Relaxed surfaces of CaLaMgTaO6 (P21)

Miller indices refer to the conventional cell with roughly a = 5.5 Å, b = 5.6 Å, c = 7.9 Å, beta = 90.0°. A slab's termination, or an adsorbate's site, needn't be the most stable one. Unless it was free, the lattice is the bulk crystal's, which may come from another functional.

A (011) slab (10 Ca, 10 La, 10 Mg, 60 O and 10 Ta atoms), relaxed in r2SCAN+rVV10 with the first 40 atoms held:
100
Lattice="5.5262 0 0 0.0177 9.665 0 0 0 38.4356" pbc="T T F"
Ta 4.135 0.004 14.71
O 0.179 1.05 15.383
La 4.18 3.198 15.62
O 4.679 8.064 15.619
O 1.817 3.418 15.84
O 5.329 5.303 15.797
O 2.46 6.167 15.753
Ca 1.444 8.317 15.981
O 3.049 0.727 16.186
Mg 4.139 6.588 16.906
Mg 1.37 1.681 16.96
O 5.282 2.746 17.712
La 1.328 4.828 17.905
O 0.847 9.649 17.937
O 2.961 7.808 18.1
O 3.692 4.965 18.185
O 0.226 6.953 18.158
Ca 4.064 0.244 18.294
O 2.547 2.413 18.501
Ta 1.374 8.267 19.159
Ta 4.135 3.265 19.279
O 0.179 4.311 19.953
O 4.661 1.66 20.189
La 4.18 6.458 20.189
O 2.46 9.428 20.322
O 1.817 6.679 20.41
O 5.329 8.564 20.367
Ca 1.426 1.913 20.551
O 3.049 3.988 20.756
Mg 4.121 0.184 21.476
Mg 1.37 4.942 21.529
O 5.282 6.007 22.281
O 0.83 3.245 22.507
La 1.328 8.089 22.474
O 0.209 0.549 22.728
O 2.943 1.404 22.67
O 3.692 8.225 22.754
Ca 4.064 3.505 22.863
O 2.547 5.674 23.071
Ta 1.356 1.863 23.728
Mg 1.188 4.793 8.335
O 5.472 6.173 8.457
O 0.674 3.062 8.7
La 1.335 8.136 8.873
O 0.197 0.365 9.097
O 2.939 1.285 9.064
O 3.571 8.026 9.14
O 2.77 5.281 9.211
Ca 4.05 3.201 9.444
Ta 1.331 1.706 9.92
Ta 4.202 6.398 10.041
O 0.193 7.457 10.802
O 4.788 4.791 10.985
La 4.157 9.599 10.978
O 1.776 0.124 11.244
O 5.273 2.044 11.204
O 2.397 2.906 11.187
Ca 1.513 5.04 11.541
O 3.044 6.976 11.548
Mg 4.148 3.332 12.368
Mg 1.373 8.075 12.393
O 5.28 9.146 13.133
La 1.311 1.549 13.282
O 0.847 6.389 13.385
O 2.964 4.564 13.525
O 3.676 1.716 13.632
O 0.24 3.698 13.582
Ca 4.079 6.666 13.703
O 2.574 8.798 13.911
Ta 1.373 5.004 14.615
Ta 4.125 6.526 23.818
O 0.149 7.573 24.537
La 4.161 0.07 24.789
O 4.648 4.974 24.833
O 5.315 2.189 24.936
O 2.444 3.033 24.904
O 1.794 0.287 24.96
Ca 1.438 5.168 25.25
O 2.992 7.251 25.247
Mg 4.125 3.466 26.08
Mg 1.372 8.173 26.069
O 5.336 9.212 26.831
La 1.309 1.708 27.067
Ca 4.151 6.748 27.137
O 0.875 6.471 27.163
O 3.696 1.79 27.281
O 0.225 3.807 27.386
O 2.96 4.722 27.354
O 2.629 8.857 27.493
Ta 4.104 0.07 28.409
Ta 1.37 5.101 28.532
O 0.123 1.092 29.052
La 4.168 3.117 29.294
O 4.716 8.105 29.325
Ca 1.389 8.676 29.388
O 1.969 3.593 29.547
O 5.184 5.214 29.635
O 2.209 6.504 29.662
O 2.97 0.691 29.758
Mg 4.023 6.577 30.144
